Relaxed crystal structures

MnIr3C (R3m), relaxed in PBE:
{"group": "R3m", "cell": {"a": 2.752, "c": 29.54}, "sites": [["Ir", "3a", 0, 0, 0], ["Ir", "3a", 0, 0, 0.778], ["Ir", "3a", 0, 0, 0.2507], ["Mn", "3a", 0, 0, 0.515], ["C", "3a", 0, 0, 0.7109]]}
